Relaxed crystal structures

KZrSnF7 (Cmcm), relaxed in r2SCAN+rVV10:
{"group": "Cmcm", "cell": {"a": 7.167, "b": 11.441, "c": 8.446}, "sites": [["K", "4a", 0, 0, 0], ["Zr", "4c", 0, 0.2711, 0.25], ["Sn", "4c", 0, 0.6771, 0.25], ["F", "4c", 0, 0.4436, 0.25], ["F", "8g", 0.2879, 0.3241, 0.25], ["F", "8g", 0.1679, 0.1204, 0.25], ["F", "8f", 0, 0.2507, 0.0119]]}

K2ZrSnTe5 (P-1), relaxed in r2SCAN+rVV10:
{"group": "P-1", "cell": {"a": 8.012, "b": 8.574, "c": 10.224, "alpha": 77.52, "beta": 109.19, "gamma": 105.22}, "sites": [["Zr", "1a", 0, 0, 0], ["Zr", "1c", 0, 0.5, 0], ["Sn", "2i", 0.2015, 0.2148, 0.3314], ["Te", "2i", 0.2792, 0.3017, 0.0621], ["Te", "2i", 0.737, 0.1959, 0.9537], ["Te", "2i", 0.0105, 0.8999, 0.2999], ["Te", "2i", 0.0089, 0.451, 0.2971], ["Te", "2i", 0.5322, 0.249, 0.5145], ["K", "2i", 0.6446, 0.0888, 0.2751], ["K", "2i", 0.6097, 0.5898, 0.2732]]}

Cs2ZrSnTe4 (C2/c), relaxed in r2SCAN+rVV10:
{"group": "C2/c", "cell": {"a": 10.223, "b": 19.353, "c": 7.607, "beta": 119.06}, "sites": [["Zr", "4e", 0, 0.0687, 0.25], ["Sn", "4e", 0, 0.8406, 0.25], ["Cs", "4e", 0, 0.3189, 0.25], ["Cs", "4e", 0, 0.5564, 0.25], ["Te", "8f", 0.8217, 0.0525, 0.8057], ["Te", "8f", 0.8052, 0.837, 0.7794]]}

Rb2ZrSnTe4 (C2/c), relaxed in r2SCAN+rVV10:
{"group": "C2/c", "cell": {"a": 9.864, "b": 18.634, "c": 7.622, "beta": 120.56}, "sites": [["Zr", "4e", 0, 0.0713, 0.25], ["Sn", "4e", 0, 0.8328, 0.25], ["Rb", "4e", 0, 0.3204, 0.25], ["Rb", "4e", 0, 0.5586, 0.25], ["Te", "8f", 0.8133, 0.0545, 0.7992], ["Te", "8f", 0.7952, 0.8306, 0.7734]]}

Rb2ZrSnTe4 (C2/c), relaxed in r2SCAN+rVV10:
{"group": "C2/c", "cell": {"a": 8.607, "b": 19.923, "c": 7.486, "beta": 89.81}, "sites": [["Zr", "4e", 0, 0.0661, 0.25], ["Sn", "4e", 0, 0.8437, 0.25], ["Rb", "4e", 0, 0.5473, 0.25], ["Rb", "4e", 0, 0.3039, 0.25], ["Te", "8f", 0.8143, 0.0524, 0.9185], ["Te", "8f", 0.7907, 0.8446, 0.9022]]}

K2ZrSnTe4 (C2/c), relaxed in r2SCAN+rVV10:
{"group": "C2/c", "cell": {"a": 8.274, "b": 19.57, "c": 7.453, "beta": 89.91}, "sites": [["Zr", "4e", 0, 0.0664, 0.25], ["Sn", "4e", 0, 0.8402, 0.25], ["K", "4e", 0, 0.5479, 0.25], ["K", "4e", 0, 0.3032, 0.25], ["Te", "8f", 0.8057, 0.0536, 0.9175], ["Te", "8f", 0.782, 0.8423, 0.9006]]}

Rb2ZrSnTe4 (Ama2), relaxed in r2SCAN+rVV10:
{"group": "Ama2", "cell": {"a": 8.708, "b": 13.245, "c": 10.243}, "sites": [["Zr", "4a", 0, 0, 0.995], ["Rb", "4a", 0, 0, 0.5007], ["Rb", "4b", 0.25, 0.7427, 0.2523], ["Sn", "4b", 0.25, 0.2301, 0.1957], ["Te", "4b", 0.25, 0.0041, 0.197], ["Te", "4b", 0.25, -0.0192, 0.8019], ["Te", "8c", 1.0004, 0.2201, 0.0034]]}

Cs2ZrSnTe4 (Ama2), relaxed in r2SCAN+rVV10:
{"group": "Ama2", "cell": {"a": 8.676, "b": 13.635, "c": 10.962}, "sites": [["Zr", "4a", 0, 0, 0.993], ["Cs", "4a", 0, 0, 0.5051], ["Cs", "4b", 0.25, 0.7441, 0.2531], ["Sn", "4b", 0.25, 0.2218, 0.1768], ["Te", "4b", 0.25, 0.0061, 0.1859], ["Te", "4b", 0.25, 0.981, 0.8145], ["Te", "8c", -0.0023, 0.2132, 0.0015]]}
